Relaxed surfaces of Y4N2Se2S (C2/m)

Miller indices refer to the conventional cell with roughly a = 13.3 Å, b = 3.9 Å, c = 10.1 Å, beta = 129.8°. A slab's termination, or an adsorbate's site, needn't be the most stable one. Unless it was free, the lattice is the bulk crystal's, which may come from another functional.

A (31-2) slab (8 N, 4 S, 8 Se and 16 Y atoms), relaxed in r2SCAN:
36
Lattice="7.9864 0 0 -1.2845 8.7506 0 0 0 25.1689" pbc="T T F"
N 2.87 5.223 7.933
Se 2.231 1.194 8.03
Y 1.297 3.864 8.198
S -0.365 6.232 8.236
Se 6.458 2.547 8.337
Y 2.343 7.359 8.362
Y 6.263 8.654 8.503
Y 4.915 5.257 8.554
N 4.531 7.461 8.964
N 1.891 7.612 10.558
Se 1.287 3.715 11.006
Y 0.23 6.344 10.994
Y 2.686 1.069 11.102
Y 6.458 2.384 11.192
Y 4.017 7.716 11.232
S -1.278 8.743 11.183
Se 5.389 5.014 11.345
N 4.815 1.141 11.776
N 2.217 1.332 13.393
Se 0.358 6.21 13.824
Y 1.73 3.508 13.937
Y 0.574 0.09 13.977
S 7.025 2.481 13.986
Y 4.346 1.405 14.067
Y 5.517 4.879 14.175
Se 4.461 7.509 14.163
N 3.856 3.612 14.611
N 1.217 3.763 16.204
Y 0.832 5.967 16.615
Y 7.471 2.57 16.666
Y 3.405 3.865 16.807
Se -0.711 8.677 16.832
S 6.112 4.992 16.933
Y 4.45 7.36 16.971
Se 4.801 1.279 17.138
N 2.877 6.001 17.235

A (001) slab (8 N, 4 S, 8 Se and 16 Y atoms), relaxed in r2SCAN:
36
Lattice="6.9087 0 0 2.2068 7.491 0 0 0 30.784" pbc="T T F"
S 2.815 7.32 7.701
Se 4.8 2.69 8.946
Y 2.378 1.245 8.971
Y 3.563 5.199 8.979
Y 6.171 0.222 10.232
Se 5.657 6.526 10.189
N 0.977 1.857 10.424
N 2.017 5.4 10.405
Y 7.139 4.001 10.501
N 6.424 0.145 12.506
Y 1.257 1.648 12.637
Y 2.363 5.425 12.632
N 7.484 3.903 12.653
Se 3.811 2.962 13.558
Se 4.838 6.697 13.805
Y 5.111 0.523 14.18
Y 6.209 4.277 14.326
S 7.278 1.904 15.393
S 8.406 5.687 15.391
Y 2.567 3.314 16.458
Y 3.664 7.068 16.604
Se 3.938 0.894 16.979
Se 4.965 4.629 17.226
N 1.291 3.688 18.131
Y 7.518 5.943 18.147
Y 6.412 2.166 18.152
N 2.351 7.447 18.278
Y 1.636 3.591 20.283
N 6.758 2.191 20.379
N 7.798 5.735 20.36
Se 3.118 1.065 20.595
Y 2.604 7.369 20.552
Y 5.212 2.393 21.805
Se 3.975 4.902 21.838
Y 6.397 6.347 21.813
S 5.96 0.271 23.083
